Relaxed structures: F-43m CdTe(100) on Fm-3m NaF(100)

2 cells of CdTe(100) on 4 of NaF(100), with [001] along [011]; the film is strained by −1.5% and −1.5% in the plane and +2.3% along its normal. The learned potential PET-MAD placed the film on the substrate, for up to three pairs of terminations. DFT then relaxed up to 6 Å on each side of the interface, with the rest of the substrate held and the rest of the film rigid, and the same atoms of each slab alone.

The interface (14 Cd, 32 F, 32 Na and 14 Te atoms), relaxed in r2SCAN+rVV10:
92
Lattice="6.4288 0 0 0 6.4288 0 0 0 53.76" pbc="T T F"
Na 1.608 1.605 7.248
Na 4.822 1.605 7.248
F 0.002 3.213 7.212
F 3.216 3.213 7.212
Na 1.608 4.819 7.248
Na 4.822 4.819 7.248
F 0.002 6.427 7.212
F 3.216 6.427 7.212
Na 0.006 0.003 9.523
Na 3.22 0.003 9.523
F 1.615 1.611 9.529
F 4.829 1.611 9.529
Na 0.006 3.217 9.523
Na 3.22 3.217 9.523
F 1.615 4.825 9.529
F 4.829 4.825 9.529
F 0 0 11.817
F 3.214 0 11.817
Na 1.607 1.607 11.817
Na 4.822 1.607 11.817
F 0 3.214 11.817
F 3.214 3.214 11.817
Na 1.607 4.822 11.817
Na 4.822 4.822 11.817
Na 0 0 14.09
Na 3.214 0 14.09
F 1.607 1.607 14.09
F 4.822 1.607 14.09
Na 0 3.214 14.09
Na 3.214 3.214 14.09
F 1.607 4.822 14.09
F 4.822 4.822 14.09
F 0 0 16.363
F 3.214 0 16.363
Na 1.607 1.607 16.363
Na 4.822 1.607 16.363
F 0 3.214 16.363
F 3.214 3.214 16.363
Na 1.607 4.822 16.363
Na 4.822 4.822 16.363
Na 3.215 3.218 18.649
Na 0.006 6.427 18.649
F 1.61 1.608 18.653
F 4.825 1.608 18.651
Na 0.006 3.218 18.651
F 1.61 4.822 18.656
F 4.825 4.822 18.653
Na 3.215 6.427 18.651
Na 1.613 1.609 20.936
Na 4.828 1.609 20.909
F 3.206 3.231 20.944
Na 1.613 4.823 20.948
Na 4.828 4.823 20.936
F 0.021 6.416 20.944
F 0.021 3.231 20.951
F 3.206 6.416 20.95
F 4.83 1.609 23.126
Na 3.267 0.047 23.244
Na 6.402 0.037 23.238
F 1.615 1.61 23.189
Na 3.258 3.181 23.237
Na 6.392 3.172 23.247
F 4.83 4.824 23.189
F 1.616 4.823 23.523
Cd 1.626 4.828 25.908
Te 6.209 0.25 26.46
Te 3.476 2.983 26.459
Cd 1.63 1.615 28.143
Cd 4.843 4.83 28.143
Te 0.032 3.232 29.816
Te 3.227 6.428 29.817
Cd 4.844 1.615 31.471
Cd 1.63 4.83 31.471
Te 0.023 0.008 33.14
Te 3.237 3.223 33.14
Cd 1.63 1.615 34.809
Cd 4.844 4.83 34.809
Te 3.237 0.008 36.478
Te 0.023 3.223 36.478
Cd 4.844 1.615 38.147
Cd 1.63 4.83 38.147
Te 0.023 0.008 39.816
Te 3.237 3.223 39.816
Cd 1.63 1.615 41.485
Cd 4.844 4.83 41.485
Te 0.009 3.226 43.149
Te 3.239 6.425 43.149
Cd 4.835 1.615 44.831
Cd 1.62 4.83 44.831
Te 0.265 0.259 46.544
Te 2.981 2.975 46.544
Cd 4.831 4.838 46.59

The strained slab of F-43m CdTe(100) alone (14 Cd and 14 Te atoms), relaxed in r2SCAN+rVV10:
28
Lattice="6.4288 0 0 0 6.4288 0 0 0 33.6" pbc="T T F"
Te 6.209 0.258 6.74
Te 3.489 2.972 6.732
Cd 1.631 4.828 6.692
Cd 1.64 1.617 8.449
Cd 4.851 4.827 8.443
Te 0.035 3.232 10.129
Te 3.232 6.425 10.13
Cd 4.845 1.616 11.789
Cd 1.631 4.831 11.789
Te 0.024 0.009 13.458
Te 3.238 3.223 13.458
Cd 1.631 1.616 15.127
Cd 4.845 4.831 15.127
Te 3.238 0.009 16.796
Te 0.024 3.223 16.796
Cd 4.845 1.616 18.465
Cd 1.631 4.831 18.465
Te 0.024 0.009 20.134
Te 3.238 3.223 20.134
Cd 1.631 1.616 21.803
Cd 4.845 4.831 21.803
Te 0.01 3.226 23.467
Te 3.24 6.426 23.467
Cd 4.836 1.616 25.149
Cd 1.621 4.83 25.149
Te 0.266 0.259 26.862
Te 2.982 2.976 26.862
Cd 4.832 4.839 26.908

The interface (14 Cd, 32 F, 32 Na and 14 Te atoms), relaxed in r2SCAN+rVV10:
92
Lattice="6.4288 0 0 0 6.4288 0 0 0 56" pbc="T T F"
F 0.002 3.213 6.525
F 3.216 3.213 6.525
F 0.002 6.427 6.525
F 3.216 6.427 6.525
Na 1.608 1.605 6.561
Na 4.822 1.605 6.561
Na 1.608 4.819 6.561
Na 4.822 4.819 6.561
Na 0.006 0.003 8.836
Na 3.22 0.003 8.836
F 1.615 1.611 8.842
F 4.829 1.611 8.842
Na 0.006 3.217 8.836
Na 3.22 3.217 8.836
F 1.615 4.825 8.842
F 4.829 4.825 8.842
F 0 0 11.13
F 3.214 0 11.13
Na 1.607 1.607 11.13
Na 4.822 1.607 11.13
F 0 3.214 11.13
F 3.214 3.214 11.13
Na 1.607 4.822 11.13
Na 4.822 4.822 11.13
Na 0 0 13.403
Na 3.214 0 13.403
F 1.607 1.607 13.403
F 4.822 1.607 13.403
Na 0 3.214 13.403
Na 3.214 3.214 13.403
F 1.607 4.822 13.403
F 4.822 4.822 13.403
F 0 0 15.676
F 3.214 0 15.676
Na 1.607 1.607 15.676
Na 4.822 1.607 15.676
F 0 3.214 15.676
F 3.214 3.214 15.676
Na 1.607 4.822 15.676
Na 4.822 4.822 15.676
Na 3.213 0 17.962
Na 6.426 0.001 17.966
F 1.605 1.608 17.971
F 4.82 1.608 17.971
Na 3.213 3.214 17.966
Na 6.427 3.214 17.963
F 1.605 4.822 17.967
F 4.82 4.822 17.971
Na 1.601 4.821 20.239
F 3.211 0.002 20.253
F 6.423 0.002 20.267
Na 1.602 1.608 20.258
Na 4.816 1.609 20.259
F 3.212 3.214 20.267
F 6.423 3.213 20.256
Na 4.818 4.821 20.257
Na 3.22 0.01 22.513
Na 6.419 3.209 22.527
F 1.598 4.818 22.516
Na 6.423 0.004 22.561
F 1.604 1.609 22.56
F 4.818 1.609 22.577
Na 3.214 3.213 22.562
F 4.819 4.825 22.559
Te 1.985 5.129 25.484
Cd 0.831 3.946 27.588
Cd 3.186 6.294 27.577
Te 2.027 1.922 29.147
Te 5.234 5.141 29.151
Cd 0.401 0.337 30.82
Cd 3.644 3.52 30.822
Te 5.234 1.925 32.482
Te 2.02 5.14 32.482
Cd 3.627 0.318 34.151
Cd 0.412 3.533 34.151
Te 2.02 1.925 35.82
Te 5.234 5.14 35.82
Cd 0.412 0.318 37.489
Cd 3.627 3.533 37.489
Te 5.234 1.925 39.158
Te 2.02 5.14 39.158
Cd 3.627 0.318 40.827
Cd 0.412 3.533 40.827
Te 2.02 1.925 42.496
Te 5.234 5.14 42.496
Cd 0.423 0.34 44.16
Cd 3.61 3.518 44.16
Te 5.236 1.933 45.847
Te 2.02 5.149 45.84
Cd 0.011 3.957 47.406
Cd 4.038 6.349 47.415
Te 5.192 5.097 49.488

The strained slab of F-43m CdTe(100) alone (14 Cd and 14 Te atoms), relaxed in r2SCAN+rVV10:
28
Lattice="6.4288 0 0 0 6.4288 0 0 0 38.4" pbc="T T F"
Te 2.032 5.121 7.204
Cd 0.815 3.952 9.277
Cd 3.209 6.334 9.274
Te 2.016 1.927 10.851
Te 5.23 5.145 10.859
Cd 0.402 0.335 12.533
Cd 3.639 3.516 12.531
Te 5.232 1.924 14.193
Te 2.018 5.138 14.193
Cd 3.625 0.317 15.862
Cd 0.41 3.531 15.862
Te 2.018 1.924 17.531
Te 5.232 5.138 17.531
Cd 0.41 0.317 19.2
Cd 3.625 3.531 19.2
Te 5.232 1.924 20.869
Te 2.018 5.138 20.869
Cd 3.625 0.317 22.538
Cd 0.41 3.531 22.538
Te 2.018 1.924 24.207
Te 5.232 5.138 24.207
Cd 0.421 0.339 25.871
Cd 3.607 3.517 25.871
Te 5.234 1.932 27.557
Te 2.018 5.148 27.551
Cd 0.009 3.956 29.117
Cd 4.036 6.348 29.126
Te 5.19 5.096 31.198
